Triclinic Li2ReBr4Cl2 from first principles

Li2ReBr4Cl2 was modelled from Li2OsCl6 (R-3; itself a constructed crystal) by replacing Os by Re, then replacing 66.7% of the Cl by Br in an ordered pattern.

The geometry is from r2SCAN+rVV10 (our DFT code, 500 eV cutoff) under symmetry constraints. Single-point runs followed with the hybrid HSE06 (our DFT code).

Computing times, on virtual CPUs of a shared AMD EPYC server
Method | k-points | One run
r2SCAN+rVV10 (our DFT code) | 5×5×5 | 82 s on 2 CPUs
r2SCAN (Quantum ESPRESSO) | 5×5×5 | not given
HSE06 (our DFT code) | 3×3×3 | 96 s on 1 CPU
DD-r2SCANH (our DFT code) | 3×3×3 | 1.7 min on 2 CPUs
One run is the wall time to compute the 9-atom cell from scratch, at fixed geometry with those k-points, plus any analysis of its bands, orbitals and charges, which differs between methods. One run of DD-r2SCANH (our DFT code) leaves out the run for its permittivity.

Spin-orbit coupling is left out of the properties listed below, though the crystal holds Re. The formation energy's elemental references include the Br2 molecule. Bulk Li2ReBr4Cl2 was computed with parallel spins. At its relaxed geometry under rVV10, the lower of two antiparallel starts ends about 20 meV per magnetic atom lower, so the moment, gap and stability given are not the ground state's.

Band gap (eV): r2SCAN+rVV10 gives 1.55, HSE06 gives 2.51
Formation energy (eV/atom): r2SCAN+rVV10 gives −1.314
Spin moment per atom (μB): r2SCAN+rVV10 gives 0.33, HSE06 gives 0.33
Volume per atom (Å³): r2SCAN+rVV10 gives 24.17

In r2SCAN+rVV10 the valence edge is mainly Br p and Re d; the conduction edge is mainly Re d. The hybrid DD-r2SCANH in our DFT code disagrees on the band gap, giving 3.61 eV. BEEF-vdW in the program VASP disagrees on the volume per atom, giving 26.63 Å³.

At 0 K, r2SCAN+rVV10 finds no imaginary vibration at the zone centre. Its r2SCAN+rVV10 energy of mixing from Li2ReCl6 and Li2ReBr6 in the R-3 structure is +4 meV/atom.

{"space_group": "P-1 (No. 2)", "abc_angstrom": [6.41, 6.439, 7.078], "angles": [90.22, 116.42, 119.73], "sites": [["Li", "2i", 0.3437, 0.6821, 0.0041], ["Br", "2i", 0.1603, 0.3959, 0.2453], ["Cl", "2i", 0.4524, 0.0735, 0.2168], ["Br", "2i", 0.1495, 0.238, 0.7543], ["Re", "1a", 0, 0, 0]]}